Relaxed structures: I41/amd Sn(100) on P6/mmm LaZn5(11-21)

5 cells of Sn(100) on 2 of LaZn5(11-21), with [011] along [1-213]; the film is strained by +2.9% and −2.4% in the plane and −0.4% along its normal. The learned potential PET-MAD placed the film on the substrate, for up to three pairs of terminations. DFT then relaxed up to 6 Å on each side of the interface, with the rest of the substrate held and the rest of the film rigid, and the same atoms of each slab alone.

The interface (La12Sn40Zn60), relaxed in r2SCAN+rVV10:
112
Lattice="6.8383 0 0 -0.8376 13.651 0 0 0 35.84" pbc="T T F"
Zn 3.077 1.483 6.659
Zn 5.119 3.65 6.654
Zn 2.658 8.309 6.659
Zn 4.7 10.476 6.654
Zn 0.629 2.509 6.823
La 0.441 6.009 6.759
Zn 3.943 6.038 6.824
Zn 0.21 9.334 6.823
La 0.022 12.834 6.759
Zn 3.525 12.864 6.824
Zn 2.797 3.796 7.792
Zn 2.378 10.622 7.792
Zn 1.721 1.544 9.003
La 5.131 1.602 8.971
Zn 0.475 3.886 9.047
Zn 4.979 5.005 9.003
Zn 2.562 6.107 9.045
Zn 1.302 8.37 9.003
La 4.712 8.428 8.971
Zn 0.056 10.712 9.047
Zn 4.56 11.831 9.003
Zn 2.143 12.933 9.045
Zn 0.218 6.223 10.145
Zn -0.201 13.048 10.145
Zn 2.782 0.602 11.267
Zn 0.425 1.75 11.251
La 2.597 3.989 11.268
Zn 5.984 4.008 11.267
Zn 4.696 6.288 11.254
Zn 2.364 7.427 11.267
Zn 0.007 8.575 11.251
La 2.178 10.815 11.268
Zn 5.565 10.834 11.267
Zn 4.277 13.114 11.254
Zn 4.908 1.816 12.37
Zn 4.489 8.641 12.37
Zn 2.559 1.881 13.505
Zn 0.209 3.019 13.505
Zn 4.699 4.156 13.505
La 0 6.432 13.505
Zn 3.419 6.432 13.505
Zn 2.14 8.707 13.505
Zn -0.209 9.844 13.505
Zn 4.28 10.982 13.505
La -0.419 13.257 13.505
Zn 3 13.257 13.505
Zn 2.372 4.21 14.665
Zn 1.954 11.039 14.66
Zn 0.017 4.288 15.732
Zn 2.154 6.545 15.741
Zn -0.387 11.121 15.737
Zn 1.261 2.022 15.769
La 4.717 2 15.814
Zn 4.48 5.442 15.799
Zn 0.854 8.845 15.772
La 4.307 8.835 15.776
Zn 4.056 12.273 15.8
Zn 1.719 13.371 15.753
Zn -0.179 6.624 16.834
Zn -0.61 13.452 16.863
Zn 5.12 11.177 17.935
Zn 2.37 1.024 17.978
Zn 5.554 4.375 17.979
Zn 1.951 7.829 17.961
La 2.101 4.417 18.072
La 1.723 11.227 18.067
Zn -0.054 1.981 18.215
Zn 4.446 6.688 18.183
Zn -0.44 8.809 18.18
Zn 4.022 13.525 18.245
Zn 4.331 2.334 18.886
Zn 3.94 9.089 18.852
Sn -0.682 12.206 20.306
Sn -0.199 5.231 20.409
Sn 2.461 6.727 20.541
Sn 1.454 2.336 20.636
Sn 2.15 13.392 20.575
Sn 0.841 9.387 20.7
Sn 3.647 10.733 20.949
Sn 5.633 1.106 21.032
Sn 3.957 4.089 20.973
Sn 5.232 7.792 20.981
Sn 0.365 4.19 23.317
Sn 1.64 8.014 23.503
Sn 0.094 10.756 23.461
Sn 1.885 1.497 23.632
Sn 4.675 2.589 23.638
Sn 2.56 12.44 23.567
Sn 3.1 5.328 23.704
Sn 4.147 9.612 23.655
Sn 5.418 13.415 23.709
Sn 5.706 6.82 23.76
Sn 5.336 1.412 26.507
Sn 1.294 2.508 26.507
Sn 3.801 4.142 26.507
Sn -0.241 5.238 26.507
Sn 2.265 6.872 26.507
Sn 5.062 7.969 26.507
Sn 0.73 9.603 26.507
Sn 3.527 10.699 26.507
Sn 6.033 12.333 26.507
Sn 1.992 13.429 26.507
Sn 1.958 1.316 29.251
Sn 4.638 2.634 29.25
Sn 0.423 4.046 29.251
Sn 3.103 5.364 29.25
Sn 5.726 6.776 29.251
Sn 1.568 8.094 29.25
Sn 4.191 9.507 29.251
Sn 0.033 10.824 29.25
Sn 2.655 12.237 29.251
Sn 5.336 13.555 29.25

The strained slab of I41/amd Sn(100) alone (Sn40), relaxed in r2SCAN+rVV10:
40
Lattice="6.8383 0 0 -0.8376 13.651 0 0 0 21.6" pbc="T T F"
Sn 5.423 1.199 6.583
Sn 1.238 2.557 6.588
Sn 3.886 3.928 6.58
Sn -0.296 5.29 6.587
Sn 2.353 6.66 6.582
Sn 5.008 8.02 6.587
Sn 0.818 9.391 6.586
Sn 3.471 10.749 6.585
Sn -0.718 12.12 6.586
Sn 1.935 13.478 6.588
Sn 1.989 1.251 9.318
Sn 4.701 2.505 9.312
Sn 0.454 3.982 9.318
Sn 3.166 5.236 9.313
Sn 5.756 6.713 9.317
Sn 1.63 7.967 9.312
Sn 4.221 9.442 9.317
Sn 0.094 10.696 9.314
Sn 2.686 12.172 9.316
Sn 5.398 13.427 9.314
Sn 5.364 1.322 12.275
Sn 1.323 2.418 12.275
Sn 3.829 4.052 12.275
Sn -0.212 5.148 12.275
Sn 2.294 6.782 12.275
Sn 5.091 7.878 12.275
Sn 0.759 9.512 12.275
Sn 3.556 10.608 12.275
Sn 6.062 12.243 12.275
Sn 2.021 13.339 12.275
Sn 1.986 1.226 15.02
Sn 4.667 2.544 15.018
Sn 0.451 3.956 15.02
Sn 3.132 5.274 15.018
Sn 5.754 6.686 15.02
Sn 1.597 8.004 15.018
Sn 4.219 9.416 15.02
Sn 0.061 10.734 15.018
Sn 2.684 12.146 15.02
Sn 5.364 13.464 15.018

The interface (La12Sn40Zn60), relaxed in r2SCAN+rVV10:
112
Lattice="6.8383 0 0 -0.8376 13.651 0 0 0 36" pbc="T T F"
Zn 2.89 3.696 6.544
Zn 2.472 10.522 6.544
La 5.145 1.587 7.216
Zn 0.421 3.9 7.202
Zn 2.548 6.157 7.2
La 4.726 8.412 7.216
Zn 0.002 10.726 7.202
Zn 2.129 12.983 7.2
Zn 1.786 1.58 7.274
Zn 4.939 4.93 7.273
Zn 1.367 8.405 7.274
Zn 4.521 11.756 7.273
Zn 0.221 6.219 8.335
Zn -0.198 13.044 8.335
Zn 2.808 0.614 9.521
Zn 0.418 1.73 9.508
Zn 5.973 3.982 9.52
Zn 4.717 6.297 9.509
Zn 2.389 7.439 9.521
Zn 0 8.556 9.508
Zn 5.555 10.808 9.52
Zn 4.298 13.123 9.509
La 2.544 4.04 9.581
La 2.125 10.865 9.581
Zn 4.915 1.808 10.637
Zn 4.496 8.633 10.637
Zn 2.559 1.881 11.769
Zn 0.209 3.019 11.769
Zn 4.699 4.156 11.769
La 0 6.432 11.769
Zn 3.419 6.432 11.769
Zn 2.14 8.707 11.769
Zn -0.209 9.844 11.769
Zn 4.28 10.982 11.769
La -0.419 13.257 11.769
Zn 3 13.257 11.769
Zn 2.349 4.222 12.904
Zn 1.93 11.048 12.904
Zn 1.283 2.027 14.033
La 4.674 2.034 13.997
Zn -0.008 4.287 14.042
Zn 4.471 5.433 14.023
Zn 2.129 6.569 14.047
Zn 0.857 8.847 14.021
La 4.248 8.854 14.011
Zn -0.429 11.108 14.037
Zn 4.055 12.253 14.019
Zn 1.717 13.401 14.036
Zn -0.63 13.459 15.142
Zn -0.213 6.637 15.159
Zn -0.039 2.164 16.24
Zn -0.447 8.99 16.24
Zn 3.839 13.545 16.224
Zn 2.309 1.045 16.329
La 2.144 4.421 16.302
Zn 5.532 4.455 16.309
Zn 4.252 6.718 16.259
Zn 1.896 7.868 16.347
La 1.72 11.251 16.283
Zn 5.117 11.279 16.315
Zn 4.467 2.216 17.377
Zn 4.045 9.054 17.376
La 6.814 0.004 18.483
Zn -0.184 3.455 18.479
La 6.394 6.841 18.517
Zn 6.201 10.282 18.486
Zn 2.501 13.577 18.457
Zn 2.95 6.798 18.552
Zn 2.257 2.426 18.72
Zn 4.112 4.442 18.686
Zn 1.818 9.263 18.701
Zn 3.682 11.255 18.715
Sn 4.579 0.973 20.769
Sn 1.326 12.833 20.912
Sn 0.613 2.014 21.01
Sn 5.915 4.637 20.974
Sn 4.309 7.462 21.003
Sn 0.027 9.085 20.993
Sn 5.309 11.697 21.008
Sn 1.601 6.321 21.063
Sn 3.113 3.62 21.255
Sn 2.816 10.105 21.287
Sn 1.172 0.943 23.82
Sn 4.049 1.879 23.771
Sn 4.943 6.396 23.82
Sn 0.955 7.394 23.83
Sn 1.858 11.88 23.818
Sn 4.729 12.831 23.833
Sn 6.464 3.678 23.892
Sn -0.567 10.111 23.905
Sn 2.475 4.69 24.017
Sn 3.443 9.066 24.027
Sn 4.636 0.863 26.788
Sn 0.595 1.96 26.788
Sn 3.101 3.594 26.788
Sn 5.898 4.69 26.788
Sn 1.566 6.324 26.788
Sn 4.363 7.42 26.788
Sn 0.031 9.054 26.788
Sn 2.828 10.15 26.788
Sn 5.334 11.784 26.788
Sn 1.293 12.88 26.788
Sn 1.259 0.767 29.533
Sn 3.939 2.085 29.532
Sn 6.562 3.498 29.533
Sn 2.404 4.815 29.532
Sn 5.027 6.228 29.533
Sn 0.869 7.546 29.532
Sn 3.491 8.958 29.533
Sn 6.172 10.276 29.532
Sn 1.956 11.688 29.533
Sn 4.636 13.006 29.532
